Relaxed structures: P42/mnm MgF2(100) on Pm-3m BaSnO3(100)

4 cells of MgF2(100) on 3 of BaSnO3(100), with [001] along [011]; the film is strained by −3.7% and −4.6% in the plane and +4.7% along its normal. The learned potential PET-MAD placed the film on the substrate, for up to three pairs of terminations. DFT then relaxed up to 6 Å on each side of the interface, with the rest of the substrate held and the rest of the film rigid, and the same atoms of each slab alone.

The interface (15 Ba, 64 F, 32 Mg, 45 O and 15 Sn atoms), relaxed in r2SCAN+rVV10:
171
Lattice="4.1233 4.1233 0 -8.2465 4.1233 0 0 0 53.76" pbc="T T F"
O -2.065 2.06 7.272
O 2.059 2.06 7.272
O -2.065 6.183 7.272
Ba -8.245 4.122 7.396
Ba -4.122 4.122 7.396
Ba 0.001 4.122 7.396
Sn -2.063 2.059 9.311
O 0 2.06 9.332
Sn 2.06 2.059 9.311
O -6.184 4.122 9.332
O -2.061 4.122 9.332
O 2.062 4.122 9.332
O -4.123 6.183 9.332
Sn -2.063 6.183 9.311
O 0 6.183 9.332
O -2.063 2.062 11.382
O 2.061 2.062 11.382
Ba -4.126 4.12 11.411
Ba -0.002 4.12 11.411
Ba 4.121 4.12 11.411
O -2.063 6.185 11.382
O -4.123 2.062 13.445
Sn -2.062 2.062 13.445
O 0 2.062 13.445
Sn 2.062 2.062 13.445
O -6.185 4.123 13.445
O -2.062 4.123 13.445
O 2.062 4.123 13.445
O -4.123 6.185 13.445
Sn -2.062 6.185 13.445
Ba 0 0 15.507
O -2.062 2.062 15.507
O 2.062 2.062 15.507
Ba -4.123 4.123 15.507
Ba 0 4.123 15.507
O -2.062 6.185 15.507
O -4.123 2.062 17.568
Sn -2.062 2.062 17.568
O 0 2.062 17.568
Sn 2.062 2.062 17.568
O -6.185 4.123 17.568
O -2.062 4.123 17.568
O 2.062 4.123 17.568
O -4.123 6.185 17.568
Sn -2.062 6.185 17.568
Ba 0 0 19.63
O -2.062 2.062 19.63
O 2.062 2.062 19.63
Ba -4.123 4.123 19.63
Ba 0 4.123 19.63
O -2.062 6.185 19.63
O -4.128 2.064 21.651
Sn -2.075 2.076 21.698
O -0.011 2.068 21.713
O -6.172 4.105 21.698
O -2.064 4.129 21.651
O 2.057 4.136 21.713
Sn -6.182 6.183 21.669
O -4.104 6.173 21.698
Sn -2.049 6.173 21.688
O -6.133 6.135 23.672
O -2.232 2.235 23.777
Ba -4.145 4.147 23.799
Ba 0.01 4.116 23.759
O -1.939 6.065 23.82
Ba -4.102 8.228 23.767
O -0.004 2.074 25.51
O 2.053 4.13 25.51
Sn 2.056 2.07 25.673
O -6.196 4.129 25.732
O -4.126 6.199 25.731
Sn -2.016 2.019 25.796
Sn -2.076 6.202 25.852
O -2.001 4.069 26.322
O 0.06 6.13 26.322
F 1.692 2.436 27.701
F -0.612 0.618 27.862
F -2.13 6.258 27.941
F -4.198 4.205 28.126
Mg -4.324 2.325 28.437
Mg -2.318 4.33 28.438
Mg 0.962 1.06 28.825
Mg 3.07 3.167 28.824
F -2.484 2.49 29.192
F -0.475 4.605 29.216
F -5.644 5.651 29.745
F -3.499 7.628 29.671
F 0.018 2.07 30.152
F 2.061 4.113 30.152
F -5.031 2.946 30.271
F -2.938 5.038 30.271
Mg -1.709 1.717 30.977
Mg 0.334 3.797 30.981
Mg -4.675 4.682 31.098
Mg -2.614 6.745 31.147
F -1.348 3.408 31.871
F 0.722 5.479 31.871
F -6.415 4.362 31.985
F -4.354 6.423 31.985
F -0.796 0.805 32.553
F 1.258 2.874 32.563
F -3.866 3.875 32.652
F -1.803 5.935 32.674
Mg 0.931 1.139 33.483
Mg -4.223 2.17 33.483
Mg 2.993 3.201 33.483
Mg -2.161 4.232 33.483
F -2.526 2.532 34.369
F -0.464 4.594 34.369
F -5.618 5.624 34.369
F -3.557 7.686 34.369
F 0.052 2.016 34.997
F -5.102 3.046 34.997
F 2.114 4.077 34.997
F -3.04 5.108 34.997
Mg -1.647 1.654 35.882
Mg 0.415 3.716 35.882
Mg -4.739 4.747 35.882
Mg -2.677 6.808 35.882
F -1.284 3.355 36.767
F -6.438 4.386 36.767
F 0.778 5.417 36.767
F -4.376 6.448 36.767
F -0.768 0.779 37.399
F 1.294 2.84 37.399
F -3.86 3.871 37.399
F -1.799 5.933 37.399
Mg 0.931 1.139 38.284
Mg -4.223 2.17 38.284
Mg 2.993 3.201 38.284
Mg -2.161 4.232 38.284
F -2.526 2.532 39.17
F -0.464 4.594 39.17
F -5.618 5.624 39.17
F -3.557 7.686 39.17
F 0.052 2.016 39.798
F -5.102 3.046 39.798
F 2.114 4.077 39.798
F -3.04 5.108 39.798
Mg -1.647 1.654 40.683
Mg 0.415 3.716 40.683
Mg -4.739 4.747 40.683
Mg -2.677 6.808 40.683
F -1.305 3.374 41.547
F -6.459 4.405 41.547
F 0.757 5.436 41.547
F -4.397 6.467 41.547
F -0.79 0.8 42.241
F 1.271 2.862 42.241
F -3.883 3.893 42.241
F -1.821 5.955 42.241
Mg 0.935 1.137 43.095
Mg -4.219 2.167 43.095
Mg 2.997 3.198 43.095
Mg -2.157 4.229 43.095
F -2.476 2.485 43.929
F -0.415 4.547 43.929
F -5.569 5.578 43.929
F -3.507 7.639 43.929
F 0.133 1.94 44.709
F -5.021 2.97 44.709
F 2.194 4.001 44.709
F -2.96 5.032 44.709
Mg -1.674 1.685 45.515
Mg 0.387 3.747 45.515
Mg -4.767 4.778 45.515
Mg -2.705 6.839 45.515
F -1.127 3.2 46.489
F -6.281 4.231 46.489
F 0.934 5.262 46.489
F -4.22 6.292 46.489

The strained slab of P42/mnm MgF2(100) alone (64 F and 32 Mg atoms), relaxed in r2SCAN+rVV10:
96
Lattice="4.1233 4.1233 0 -8.2465 4.1233 0 0 0 32" pbc="T T F"
F -0.619 0.632 6.61
F 1.442 2.694 6.61
F -3.711 3.724 6.609
F -1.651 5.787 6.611
Mg 0.904 1.171 7.565
Mg -4.251 2.202 7.565
Mg 2.965 3.232 7.564
Mg -2.189 4.263 7.565
F -2.442 2.455 8.37
F -0.381 4.516 8.37
F -5.535 5.547 8.37
F -3.473 7.609 8.37
F 0.104 1.97 9.15
F -5.05 3 9.151
F 2.166 4.031 9.151
F -2.988 5.062 9.151
Mg -1.639 1.651 9.979
Mg 0.423 3.713 9.979
Mg -4.731 4.744 9.979
Mg -2.67 6.805 9.979
F -1.301 3.375 10.84
F -6.455 4.405 10.841
F 0.76 5.436 10.84
F -4.393 6.467 10.84
F -0.786 0.798 11.535
F 1.276 2.86 11.535
F -3.878 3.891 11.535
F -1.817 5.952 11.535
Mg 0.934 1.14 12.399
Mg -4.22 2.171 12.399
Mg 2.996 3.202 12.399
Mg -2.159 4.233 12.399
F -2.523 2.533 13.285
F -0.462 4.594 13.285
F -5.616 5.625 13.285
F -3.554 7.687 13.285
F 0.055 2.016 13.913
F -5.099 3.047 13.913
F 2.116 4.078 13.913
F -3.038 5.109 13.913
Mg -1.644 1.655 14.798
Mg 0.418 3.717 14.798
Mg -4.737 4.748 14.798
Mg -2.675 6.809 14.798
F -1.281 3.356 15.684
F -6.435 4.387 15.684
F 0.781 5.418 15.684
F -4.373 6.449 15.684
F -0.765 0.78 16.315
F 1.296 2.841 16.315
F -3.858 3.872 16.315
F -1.796 5.934 16.315
Mg 0.934 1.14 17.2
Mg -4.22 2.171 17.2
Mg 2.996 3.202 17.2
Mg -2.159 4.233 17.2
F -2.523 2.533 18.086
F -0.462 4.594 18.086
F -5.616 5.625 18.086
F -3.554 7.687 18.086
F 0.055 2.016 18.715
F -5.099 3.047 18.715
F 2.116 4.078 18.715
F -3.038 5.109 18.715
Mg -1.644 1.655 19.599
Mg 0.418 3.717 19.599
Mg -4.737 4.748 19.599
Mg -2.675 6.809 19.599
F -1.302 3.375 20.463
F -6.456 4.406 20.463
F 0.759 5.437 20.463
F -4.395 6.468 20.463
F -0.788 0.801 21.157
F 1.274 2.863 21.157
F -3.88 3.894 21.157
F -1.818 5.955 21.157
Mg 0.938 1.137 22.011
Mg -4.216 2.168 22.011
Mg 2.999 3.199 22.011
Mg -2.155 4.23 22.011
F -2.474 2.486 22.845
F -0.412 4.548 22.845
F -5.566 5.579 22.845
F -3.505 7.64 22.845
F 0.135 1.94 23.625
F -5.019 2.971 23.625
F 2.197 4.002 23.625
F -2.957 5.033 23.625
Mg -1.672 1.686 24.431
Mg 0.39 3.748 24.431
Mg -4.764 4.779 24.431
Mg -2.702 6.84 24.431
F -1.125 3.201 25.406
F -6.279 4.232 25.406
F 0.937 5.263 25.406
F -4.217 6.293 25.406

The interface (15 Ba, 64 F, 32 Mg, 45 O and 15 Sn atoms), relaxed in r2SCAN+rVV10:
171
Lattice="4.1233 4.1233 0 -8.2465 4.1233 0 0 0 53.76" pbc="T T F"
O -0.001 2.059 7.037
O -6.182 4.122 7.036
O -2.059 4.122 7.036
O 2.064 4.122 7.036
O -4.124 6.182 7.037
O -0.001 6.182 7.037
Sn -2.063 2.06 7.055
Sn 2.06 2.06 7.055
Sn -2.063 6.184 7.055
Ba -4.125 4.12 9.028
Ba -0.002 4.12 9.028
Ba -4.125 8.243 9.028
O -2.062 2.061 9.081
O 2.062 2.061 9.081
O -2.062 6.184 9.081
O -4.123 2.061 11.137
Sn -2.061 2.06 11.143
O 0.001 2.061 11.137
O -6.183 4.122 11.138
O -2.059 4.122 11.138
O 2.064 4.122 11.138
Sn -6.184 6.183 11.143
O -4.122 6.184 11.137
Sn -2.061 6.183 11.143
Ba 0 0 13.198
O -2.062 2.062 13.198
O 2.062 2.062 13.198
Ba -4.123 4.123 13.198
Ba 0 4.123 13.198
O -2.062 6.185 13.198
O -4.123 2.062 15.259
Sn -2.062 2.062 15.259
O 0 2.062 15.259
Sn 2.062 2.062 15.259
O -6.185 4.123 15.259
O -2.062 4.123 15.259
O 2.062 4.123 15.259
O -4.123 6.185 15.259
Sn -2.062 6.185 15.259
Ba 0 0 17.321
O -2.062 2.062 17.321
O 2.062 2.062 17.321
Ba -4.123 4.123 17.321
Ba 0 4.123 17.321
O -2.062 6.185 17.321
O -4.123 2.062 19.383
Sn -2.062 2.062 19.383
O 0 2.062 19.383
Sn 2.062 2.062 19.383
O -6.185 4.123 19.383
O -2.062 4.123 19.383
O 2.062 4.123 19.383
O -4.123 6.185 19.383
Sn -2.062 6.185 19.383
O 2.032 2.092 21.433
Ba -8.246 4.123 21.406
Ba -4.121 4.121 21.433
Ba 0.015 4.109 21.423
O -2.038 6.162 21.438
O -2.036 2.036 21.458
O -6.179 4.141 23.402
O -4.141 6.18 23.401
Sn -2.046 2.046 23.534
O 0.034 2.047 23.538
O -2.041 4.101 23.506
O 2.077 4.091 23.538
Sn -6.161 6.162 23.531
Sn -2.064 6.188 23.489
O 0.023 6.165 23.506
Ba -4.076 8.2 25.343
Ba -0.035 4.159 25.399
Ba -4.102 4.104 25.52
O -2.178 6.302 25.459
O -1.987 1.989 25.576
O -6.055 6.057 25.725
F -2.006 4.122 27.273
F 0.003 6.131 27.272
F 0.079 1.699 27.615
Mg -2.138 2.139 27.601
F 2.427 4.047 27.615
Mg 2.021 2.105 27.85
Mg -0.883 5.008 28.58
Mg -4.114 8.241 28.617
F -6.368 4.389 28.794
F -4.386 6.371 28.794
F -1.188 3.205 29.287
F 0.921 5.315 29.287
F -1.866 5.993 29.835
F 1.364 2.763 29.893
F -3.887 3.891 29.871
F -0.684 0.687 30.167
Mg -5.543 3.55 30.699
Mg -3.547 5.547 30.699
Mg -0.381 2.476 30.846
Mg 1.65 4.508 30.846
F -3.195 7.323 31.522
F -5.268 5.272 31.588
F -2.108 2.112 31.713
F -0.076 4.203 31.66
F -4.731 2.663 32.303
F -2.659 4.736 32.303
F 0.45 1.634 32.38
F 2.494 3.678 32.379
Mg -2.993 2.998 33.197
Mg -0.931 5.059 33.197
Mg -6.086 6.09 33.197
Mg -4.024 8.152 33.197
F -1.296 3.359 34.083
F -6.45 4.39 34.083
F 0.765 5.421 34.083
F -4.389 6.452 34.083
F -0.78 0.781 34.711
F 1.282 2.843 34.711
F -3.872 3.874 34.711
F -1.811 5.936 34.711
Mg -0.417 2.482 35.595
Mg -5.571 3.513 35.595
Mg 1.645 4.544 35.595
Mg -3.51 5.574 35.595
F -2.116 2.121 36.481
F -0.054 4.183 36.481
F -5.208 5.214 36.481
F -3.146 7.275 36.481
F 0.462 1.606 37.112
F -4.692 2.637 37.112
F 2.523 3.668 37.112
F -2.631 4.699 37.112
Mg -2.993 2.998 37.998
Mg -0.931 5.059 37.998
Mg -6.086 6.09 37.998
Mg -4.024 8.152 37.998
F -1.296 3.359 38.884
F -6.45 4.39 38.884
F 0.765 5.421 38.884
F -4.389 6.452 38.884
F -0.78 0.781 39.512
F 1.282 2.843 39.512
F -3.872 3.874 39.512
F -1.811 5.936 39.512
Mg -0.417 2.482 40.397
Mg -5.571 3.513 40.397
Mg 1.645 4.544 40.397
Mg -3.51 5.574 40.397
F -2.137 2.14 41.261
F -0.075 4.202 41.261
F -5.229 5.232 41.261
F -3.168 7.294 41.261
F 0.439 1.628 41.955
F -4.715 2.659 41.955
F 2.501 3.69 41.955
F -2.653 4.721 41.955
Mg -2.989 2.995 42.809
Mg -0.928 5.056 42.809
Mg -6.082 6.087 42.809
Mg -4.02 8.149 42.809
F -1.247 3.313 43.643
F -6.401 4.344 43.643
F 0.815 5.375 43.643
F -4.339 6.405 43.643
F -0.699 0.706 44.422
F 1.362 2.767 44.422
F -3.792 3.798 44.422
F -1.73 5.86 44.422
Mg -0.445 2.513 45.228
Mg -5.599 3.543 45.228
Mg 1.617 4.574 45.228
Mg -3.537 5.605 45.228
F -1.959 1.966 46.203
F 0.102 4.028 46.203
F -5.052 5.058 46.203
F -2.99 7.12 46.203
